Relaxed structures from a DFT study of SiCl4 adsorbed on bare Re(0001)

They can include metastable forms and reference structures, such as a clean host or a free molecule. Learned potentials proposed many of the starting structures, and made any amorphous part.

A slab (Cl4Re64Si), relaxed in r2SCAN+rVV10 with the first 32 atoms held:
69
Lattice="11.0061 0 0 -5.503 9.5315 0 0 0 28" pbc="T T F"
Re 0 1.589 5
Re 2.752 1.589 5
Re 5.503 1.589 5
Re 8.255 1.589 5
Re -1.376 3.971 5
Re 1.376 3.971 5
Re 4.127 3.971 5
Re 6.879 3.971 5
Re -2.752 6.354 5
Re 0 6.354 5
Re 2.752 6.354 5
Re 5.503 6.354 5
Re -4.127 8.737 5
Re -1.376 8.737 5
Re 1.376 8.737 5
Re 4.127 8.737 5
Re 1.376 0.794 7.226
Re 4.127 0.794 7.226
Re 6.879 0.794 7.226
Re 9.63 0.794 7.226
Re 0 3.177 7.226
Re 2.752 3.177 7.226
Re 5.503 3.177 7.226
Re 8.255 3.177 7.226
Re -1.376 5.56 7.226
Re 1.376 5.56 7.226
Re 4.127 5.56 7.226
Re 6.879 5.56 7.226
Re -2.752 7.943 7.226
Re 0 7.943 7.226
Re 2.752 7.943 7.226
Re 5.503 7.943 7.226
Re -0.002 1.583 9.535
Re 2.744 1.588 9.519
Re 5.5 1.589 9.511
Re 8.257 1.587 9.516
Re -1.376 3.975 9.511
Re 1.373 3.976 9.512
Re 4.122 3.974 9.513
Re 6.877 3.974 9.511
Re -2.752 6.356 9.515
Re -0.002 6.355 9.521
Re 2.746 6.354 9.512
Re 5.5 6.361 9.518
Re -4.137 8.742 9.538
Re -1.378 8.736 9.515
Re 1.372 8.735 9.511
Re 4.131 8.742 9.535
Re 1.397 0.806 11.634
Re 4.141 0.797 11.596
Re 6.863 0.797 11.593
Re 9.607 0.807 11.633
Re 0.002 3.197 11.589
Re 2.761 3.188 11.599
Re 5.503 3.177 11.611
Re 8.244 3.188 11.593
Re 4.122 5.545 11.598
Re 6.883 5.546 11.596
Re -1.375 5.558 11.608
Re 1.377 5.559 11.611
Re -2.733 7.932 11.593
Re 0.002 7.942 11.608
Re 2.735 7.931 11.589
Re 5.503 7.918 11.634
Cl 1.657 0.953 14.464
Cl 9.348 0.954 14.455
Cl 5.501 7.614 14.462
Si 5.501 9.529 15.152
Cl 5.494 9.53 17.168

A slab (Cl4Re64Si), relaxed in r2SCAN+rVV10 with the first 32 atoms held:
69
Lattice="11.0061 0 0 -5.503 9.5315 0 0 0 28" pbc="T T F"
Re 0 1.589 5
Re 2.752 1.589 5
Re 5.503 1.589 5
Re 8.255 1.589 5
Re -1.376 3.971 5
Re 1.376 3.971 5
Re 4.127 3.971 5
Re 6.879 3.971 5
Re -2.752 6.354 5
Re 0 6.354 5
Re 2.752 6.354 5
Re 5.503 6.354 5
Re -4.127 8.737 5
Re -1.376 8.737 5
Re 1.376 8.737 5
Re 4.127 8.737 5
Re 1.376 0.794 7.226
Re 4.127 0.794 7.226
Re 6.879 0.794 7.226
Re 9.63 0.794 7.226
Re 0 3.177 7.226
Re 2.752 3.177 7.226
Re 5.503 3.177 7.226
Re 8.255 3.177 7.226
Re -1.376 5.56 7.226
Re 1.376 5.56 7.226
Re 4.127 5.56 7.226
Re 6.879 5.56 7.226
Re -2.752 7.943 7.226
Re 0 7.943 7.226
Re 2.752 7.943 7.226
Re 5.503 7.943 7.226
Re -0.003 1.589 9.511
Re 2.755 1.587 9.516
Re 5.501 1.583 9.535
Re 8.247 1.588 9.519
Re -1.381 3.974 9.513
Re 1.374 3.974 9.511
Re 4.127 3.976 9.511
Re 6.876 3.976 9.512
Re -2.757 6.355 9.513
Re -0.003 6.361 9.518
Re 2.751 6.356 9.515
Re 5.501 6.356 9.521
Re -4.131 8.736 9.511
Re -1.372 8.742 9.535
Re 1.366 8.743 9.538
Re 4.126 8.737 9.515
Re 1.361 0.797 11.593
Re 4.104 0.808 11.633
Re 6.9 0.806 11.634
Re 9.645 0.797 11.596
Re 0 3.177 11.611
Re 2.741 3.189 11.593
Re 5.505 3.197 11.589
Re 8.265 3.189 11.598
Re -1.38 5.546 11.599
Re 1.38 5.547 11.596
Re 4.129 5.558 11.608
Re 6.88 5.559 11.611
Re -2.768 7.931 11.589
Re 0 7.919 11.634
Re 2.77 7.932 11.593
Re 5.505 7.943 11.608
Cl 3.845 0.964 14.451
Cl 7.158 0.964 14.46
Cl -0.002 7.625 14.468
Si 5.5 0.009 15.151
Cl 5.493 0.02 17.168

A slab (Cl4Re64Si), relaxed in r2SCAN+rVV10 with the first 32 atoms held:
69
Lattice="11.0061 0 0 -5.503 9.5315 0 0 0 28" pbc="T T F"
Re 0 1.589 5
Re 2.752 1.589 5
Re 5.503 1.589 5
Re 8.255 1.589 5
Re -1.376 3.971 5
Re 1.376 3.971 5
Re 4.127 3.971 5
Re 6.879 3.971 5
Re -2.752 6.354 5
Re 0 6.354 5
Re 2.752 6.354 5
Re 5.503 6.354 5
Re -4.127 8.737 5
Re -1.376 8.737 5
Re 1.376 8.737 5
Re 4.127 8.737 5
Re 1.376 0.794 7.226
Re 4.127 0.794 7.226
Re 6.879 0.794 7.226
Re 9.63 0.794 7.226
Re 0 3.177 7.226
Re 2.752 3.177 7.226
Re 5.503 3.177 7.226
Re 8.255 3.177 7.226
Re -1.376 5.56 7.226
Re 1.376 5.56 7.226
Re 4.127 5.56 7.226
Re 6.879 5.56 7.226
Re -2.752 7.943 7.226
Re 0 7.943 7.226
Re 2.752 7.943 7.226
Re 5.503 7.943 7.226
Re -0.001 1.582 9.532
Re 2.745 1.588 9.514
Re 5.501 1.587 9.504
Re 8.26 1.591 9.516
Re -1.38 3.979 9.513
Re 1.375 3.98 9.515
Re 4.124 3.977 9.515
Re 6.879 3.969 9.503
Re 5.496 6.341 9.501
Re -2.752 6.365 9.511
Re -0.001 6.355 9.523
Re -4.139 8.749 9.548
Re -1.37 8.74 9.511
Re 1.373 8.735 9.511
Re 4.133 8.742 9.547
Re 2.746 6.355 9.564
Re 4.149 0.801 11.594
Re 6.868 0.79 11.581
Re 9.595 0.819 11.646
Re 0.006 3.195 11.576
Re 2.769 3.165 11.584
Re 5.505 3.191 11.597
Re 8.24 3.194 11.591
Re -1.373 5.561 11.598
Re 6.867 5.571 11.589
Re -2.745 7.916 11.596
Re -0.022 7.959 11.593
Re 2.743 7.959 11.618
Re 1.406 0.822 11.656
Re 1.324 5.531 11.655
Re 4.171 5.546 11.657
Re 5.53 7.932 11.676
Cl 2.708 6.326 13.558
Si 5.531 8.935 13.843
Cl 1.632 0.816 14.266
Cl 9.427 0.816 14.258
Cl 5.527 7.826 15.593

A slab (Cl4Re64Si), relaxed in rev-vdW-DF2 with the first 32 atoms held:
69
Lattice="11.06 0 0 -5.53 9.5782 0 0 0 28.1372" pbc="T T F"
Re 0 1.597 5.024
Re 2.765 1.597 5.024
Re 5.53 1.597 5.024
Re 8.295 1.597 5.024
Re -1.383 3.99 5.024
Re 1.383 3.99 5.024
Re 4.147 3.99 5.024
Re 6.913 3.99 5.024
Re -2.766 6.385 5.024
Re 0 6.385 5.024
Re 2.766 6.385 5.024
Re 5.53 6.385 5.024
Re -4.147 8.78 5.024
Re -1.383 8.78 5.024
Re 1.383 8.78 5.024
Re 4.147 8.78 5.024
Re 1.383 0.798 7.261
Re 4.147 0.798 7.261
Re 6.913 0.798 7.261
Re 9.677 0.798 7.261
Re 0 3.193 7.261
Re 2.765 3.193 7.261
Re 5.53 3.193 7.261
Re 8.295 3.193 7.261
Re -1.383 5.587 7.261
Re 1.383 5.587 7.261
Re 4.147 5.587 7.261
Re 6.913 5.587 7.261
Re -2.766 7.982 7.261
Re 0 7.982 7.261
Re 2.765 7.982 7.261
Re 5.53 7.982 7.261
Re -0.001 1.59 9.576
Re 2.759 1.596 9.562
Re 5.528 1.596 9.555
Re 8.299 1.594 9.559
Re -1.382 3.994 9.555
Re 1.38 3.995 9.556
Re 4.143 3.993 9.557
Re 6.912 3.993 9.555
Re -2.765 6.387 9.558
Re -0.002 6.386 9.563
Re 2.761 6.386 9.557
Re 5.528 6.391 9.562
Re -4.156 8.785 9.58
Re -1.383 8.779 9.558
Re 1.38 8.778 9.555
Re 4.152 8.784 9.576
Re 6.899 0.8 11.649
Re 0.003 3.212 11.646
Re 8.286 3.204 11.649
Re -2.745 7.971 11.649
Re 2.75 7.97 11.646
Re 1.405 0.81 11.686
Re 4.163 0.8 11.652
Re 9.656 0.811 11.685
Re 2.776 3.204 11.655
Re 5.531 3.192 11.665
Re -1.38 5.585 11.663
Re 1.385 5.586 11.667
Re 4.144 5.573 11.655
Re 6.919 5.573 11.652
Re 0.004 7.981 11.663
Re 5.531 7.957 11.686
Cl 1.667 0.969 14.514
Cl 9.389 0.969 14.506
Cl 5.527 7.657 14.518
Si -0.003 0.006 15.223
Cl 11.049 0.016 17.255

A slab (Cl4Re64Si), relaxed in vdW-DF2 with the first 32 atoms held:
69
Lattice="11.3362 0 0 -5.6681 9.8175 0 0 0 28.84" pbc="T T F"
Re 0 1.637 5.15
Re 2.835 1.637 5.15
Re 5.668 1.637 5.15
Re 8.503 1.637 5.15
Re -1.417 4.09 5.15
Re 1.417 4.09 5.15
Re 4.251 4.09 5.15
Re 7.085 4.09 5.15
Re -2.835 6.545 5.15
Re 0 6.545 5.15
Re 2.835 6.545 5.15
Re 5.668 6.545 5.15
Re -4.251 8.999 5.15
Re -1.417 8.999 5.15
Re 1.417 8.999 5.15
Re 4.251 8.999 5.15
Re 1.417 0.818 7.443
Re 4.251 0.818 7.443
Re 7.085 0.818 7.443
Re 9.919 0.818 7.443
Re 0 3.272 7.443
Re 2.835 3.272 7.443
Re 5.668 3.272 7.443
Re 8.503 3.272 7.443
Re -1.417 5.727 7.443
Re 1.417 5.727 7.443
Re 4.251 5.727 7.443
Re 7.085 5.727 7.443
Re -2.835 8.181 7.443
Re 0 8.181 7.443
Re 2.835 8.181 7.443
Re 5.668 8.181 7.443
Re -0.001 1.636 9.808
Re 2.832 1.637 9.806
Re 5.666 1.637 9.805
Re 8.502 1.636 9.805
Re -1.418 4.092 9.804
Re 1.415 4.092 9.804
Re 4.249 4.092 9.805
Re 7.084 4.092 9.805
Re -2.835 6.546 9.805
Re -0.001 6.546 9.806
Re 2.832 6.546 9.804
Re 5.666 6.547 9.806
Re -4.254 9.001 9.809
Re -1.418 9 9.805
Re 1.415 8.999 9.804
Re 4.251 9.001 9.808
Re 1.425 0.82 11.956
Re 4.257 0.817 11.953
Re 7.084 0.817 11.952
Re 9.916 0.82 11.955
Re 0.003 3.276 11.951
Re 2.839 3.274 11.953
Re 5.67 3.271 11.956
Re 8.502 3.274 11.952
Re -1.414 5.725 11.955
Re 1.42 5.725 11.956
Re 4.253 5.722 11.953
Re 7.089 5.722 11.953
Re -2.827 8.177 11.951
Re 0.003 8.18 11.955
Re 2.832 8.177 11.951
Re 5.671 8.174 11.956
Cl 1.687 0.964 15.639
Cl 9.661 0.971 15.64
Cl 5.668 7.873 15.639
Si -5.664 9.814 16.335
Cl -5.663 9.814 18.39

A slab (Cl4Re64Si), relaxed in rev-vdW-DF2 with the first 32 atoms held:
69
Lattice="11.06 0 0 -5.53 9.5782 0 0 0 28.1372" pbc="T T F"
Re 0 1.597 5.024
Re 2.765 1.597 5.024
Re 5.53 1.597 5.024
Re 8.295 1.597 5.024
Re -1.383 3.99 5.024
Re 1.383 3.99 5.024
Re 4.147 3.99 5.024
Re 6.913 3.99 5.024
Re -2.766 6.385 5.024
Re 0 6.385 5.024
Re 2.766 6.385 5.024
Re 5.53 6.385 5.024
Re -4.147 8.78 5.024
Re -1.383 8.78 5.024
Re 1.383 8.78 5.024
Re 4.147 8.78 5.024
Re 1.383 0.798 7.261
Re 4.147 0.798 7.261
Re 6.913 0.798 7.261
Re 9.677 0.798 7.261
Re 0 3.193 7.261
Re 2.765 3.193 7.261
Re 5.53 3.193 7.261
Re 8.295 3.193 7.261
Re -1.383 5.587 7.261
Re 1.383 5.587 7.261
Re 4.147 5.587 7.261
Re 6.913 5.587 7.261
Re -2.766 7.982 7.261
Re 0 7.982 7.261
Re 2.765 7.982 7.261
Re 5.53 7.982 7.261
Re 6.913 3.993 9.549
Re -0.008 1.595 9.552
Re 2.766 1.599 9.6
Re 5.525 1.595 9.567
Re 8.294 1.594 9.555
Re -1.387 3.998 9.555
Re 1.39 3.986 9.556
Re 4.143 3.991 9.564
Re -2.764 6.381 9.556
Re -0.002 6.386 9.552
Re 2.766 6.39 9.558
Re 5.527 6.389 9.559
Re -4.155 8.776 9.556
Re -1.385 8.793 9.557
Re 1.385 8.779 9.562
Re 4.144 8.778 9.611
Re 6.908 0.816 11.643
Re -0.015 3.197 11.635
Re 5.554 3.207 11.648
Re 1.376 5.595 11.635
Re 4.161 5.574 11.644
Re -2.772 7.967 11.634
Re 0.007 7.968 11.636
Re 1.384 0.801 11.711
Re 4.178 0.769 11.709
Re 9.685 0.842 11.696
Re 2.756 3.234 11.711
Re 8.298 3.19 11.654
Re -1.386 5.586 11.669
Re 6.912 5.591 11.657
Re 2.721 7.952 11.695
Re 5.576 7.959 11.701
Cl 4.105 8.767 13.603
Si 2.091 1.208 13.969
Cl 4.161 0.532 14.314
Cl 2.556 3.335 14.317
Cl 1.188 0.693 15.778

A slab (Cl4Re64Si), relaxed in vdW-DF2 with the first 32 atoms held:
69
Lattice="11.3362 0 0 -5.6681 9.8175 0 0 0 28.84" pbc="T T F"
Re 0 1.637 5.15
Re 2.835 1.637 5.15
Re 5.668 1.637 5.15
Re 8.503 1.637 5.15
Re -1.417 4.09 5.15
Re 1.417 4.09 5.15
Re 4.251 4.09 5.15
Re 7.085 4.09 5.15
Re -2.835 6.545 5.15
Re 0 6.545 5.15
Re 2.835 6.545 5.15
Re 5.668 6.545 5.15
Re -4.251 8.999 5.15
Re -1.417 8.999 5.15
Re 1.417 8.999 5.15
Re 4.251 8.999 5.15
Re 1.417 0.818 7.443
Re 4.251 0.818 7.443
Re 7.085 0.818 7.443
Re 9.919 0.818 7.443
Re 0 3.272 7.443
Re 2.835 3.272 7.443
Re 5.668 3.272 7.443
Re 8.503 3.272 7.443
Re -1.417 5.727 7.443
Re 1.417 5.727 7.443
Re 4.251 5.727 7.443
Re 7.085 5.727 7.443
Re -2.835 8.181 7.443
Re 0 8.181 7.443
Re 2.835 8.181 7.443
Re 5.668 8.181 7.443
Re -0.007 1.631 9.803
Re 5.662 1.635 9.809
Re 8.502 1.633 9.799
Re -1.423 4.097 9.796
Re 1.425 4.085 9.797
Re 4.246 4.09 9.807
Re 7.083 4.091 9.791
Re -2.834 6.539 9.796
Re -0.004 6.544 9.793
Re 5.665 6.549 9.802
Re 2.834 6.551 9.802
Re -4.261 8.999 9.808
Re -1.42 9.013 9.798
Re 1.421 8.997 9.805
Re 2.832 1.637 9.852
Re 4.245 8.997 9.858
Re 7.078 0.839 11.934
Re -0.02 3.281 11.919
Re 5.692 3.287 11.942
Re 8.503 3.269 11.944
Re 1.411 5.736 11.923
Re 4.264 5.709 11.935
Re 7.084 5.729 11.946
Re -2.84 8.159 11.919
Re 0.009 8.165 11.923
Re 1.428 0.826 12.029
Re 4.283 0.781 11.993
Re 9.925 0.866 11.987
Re 2.819 3.317 11.993
Re -1.42 5.726 11.96
Re 2.783 8.148 11.991
Re 5.717 8.155 11.989
Cl 4.175 8.973 14.014
Si 2.073 1.194 14.397
Cl 4.165 0.498 14.766
Cl 2.518 3.351 14.773
Cl 1.096 0.627 16.178
